Relaxed crystal structures

PbPtTeO6 (P-31c), relaxed in r2SCAN:
{"group": "P-31c", "cell": {"a": 5.25, "c": 10.857}, "sites": [["Pb", "2b", 0, 0, 0], ["Pt", "2c", "1/3", "2/3", 0.25], ["Te", "2d", "2/3", "1/3", 0.25], ["O", "12i", 0.0091, 0.3741, 0.6505]]}

Na2PtO2 (Immm), relaxed in r2SCAN:
{"group": "Immm", "cell": {"a": 4.572, "b": 3.137, "c": 9.428}, "sites": [["Pt", "2a", 0, 0, 0], ["O", "4j", 0.5, 0, 0.3599], ["Na", "4i", 0, 0, 0.3238]]}

K2PtTe2 (Immm), relaxed in r2SCAN:
{"group": "Immm", "cell": {"a": 10.312, "b": 3.987, "c": 7.949}, "sites": [["Pt", "2a", 0, 0, 0], ["Te", "4j", 0.5, 0, 0.2791], ["K", "4f", 0.2944, 0.5, 0]]}

Bi2PtO4 (P4/ncc), relaxed in r2SCAN:
{"group": "P4/ncc", "origin": 2, "cell": {"a": 8.731, "c": 5.926}, "sites": [["Pt", "4c", 0.25, 0.25, 0.0816], ["Bi", "8f", 0.9209, 0.0791, 0.25], ["O", "16g", 0.0456, 0.3614, 0.0868]]}

Pt2ThO4 (I41/a), relaxed in r2SCAN:
{"group": "I4_1/a", "origin": 2, "cell": {"a": 6.008, "c": 10.1}, "sites": [["Th", "4b", 0, 0.25, 0.625], ["Pt", "8c", 0, 0, 0], ["O", "16f", 0.1605, 0.9432, 0.177]]}

LiPtRhO4 (Imma), relaxed in r2SCAN:
{"group": "Imma", "cell": {"a": 6.04, "b": 6.11, "c": 8.596}, "sites": [["Li", "4e", 0, 0.25, 0.1328], ["Pt", "4b", 0, 0, 0.5], ["Rh", "4d", 0.25, 0.25, 0.75], ["O", "8h", 0, 0.9753, 0.2647], ["O", "8i", 0.2785, 0.25, 0.9881]]}

NaPtRhO4 (Pnma), relaxed in r2SCAN:
{"group": "Pnma", "cell": {"a": 8.991, "b": 3.077, "c": 10.878}, "sites": [["Na", "4c", 0.7625, 0.25, 0.662], ["Pt", "4c", 0.406, 0.25, 0.099], ["Rh", "4c", 0.4467, 0.25, 0.6135], ["O", "4c", 0.1935, 0.25, 0.1644], ["O", "4c", 0.1179, 0.25, 0.4758], ["O", "4c", 0.5492, 0.25, 0.7882], ["O", "4c", 0.4136, 0.25, 0.4304]]}

LiPtRhO4 (P21/m), relaxed in r2SCAN:
{"group": "P2_1/m", "cell": {"a": 6.083, "b": 6.083, "c": 8.594, "beta": 89.52}, "sites": [["Li", "2e", -0.0068, 0.25, 0.1149], ["Li", "2e", 0.5093, 0.25, 0.3631], ["Pt", "2c", 0, 0, 0.5], ["Pt", "2e", 0.2515, 0.25, 0.7512], ["Rh", "2b", 0.5, 0, 0], ["Rh", "2e", 0.7481, 0.25, 0.7514], ["O", "2e", 0.275, 0.25, 0.9832], ["O", "2e", 0.7242, 0.25, 0.9846], ["O", "2e", 0.2214, 0.25, 0.5106], ["O", "2e", 0.7797, 0.25, 0.5084], ["O", "4f", -0.0021, 0.9744, 0.2643], ["O", "4f", 0.4974, 0.4719, 0.7622]]}

LiPtRhO4 (P4122), relaxed in r2SCAN:
{"group": "P4_122", "cell": {"a": 6.075, "c": 8.596}, "sites": [["Pt", "4a", 0, 0.2513, 0], ["Rh", "4b", 0.5, 0.2513, 0], ["Li", "4c", 0.2532, 0.2532, 0.375], ["O", "8d", 0.9747, 0.2483, 0.2358], ["O", "8d", 0.5274, 0.248, 0.2374]]}

LiPtRhO4 (P2/m), relaxed in r2SCAN:
{"group": "P2/m", "cell": {"a": 5.304, "b": 3.115, "c": 4.949, "beta": 98.6}, "sites": [["Rh", "1a", 0, 0, 0], ["Pt", "1e", 0.5, 0.5, 0], ["Li", "1f", 0, 0.5, 0.5], ["O", "2m", 0.6933, 0, 0.2027], ["O", "2n", 0.1941, 0.5, 0.2023]]}

NaPtRhO4 (P2/m), no spin, relaxed in r2SCAN:
{"group": "P2/m", "cell": {"a": 5.326, "b": 3.112, "c": 5.527, "beta": 106.24}, "sites": [["Rh", "1a", 0, 0, 0], ["Pt", "1e", 0.5, 0.5, 0], ["Na", "1f", 0, 0.5, 0.5], ["O", "2m", 0.7191, 0, 0.1881], ["O", "2n", 0.2206, 0.5, 0.1859]]}
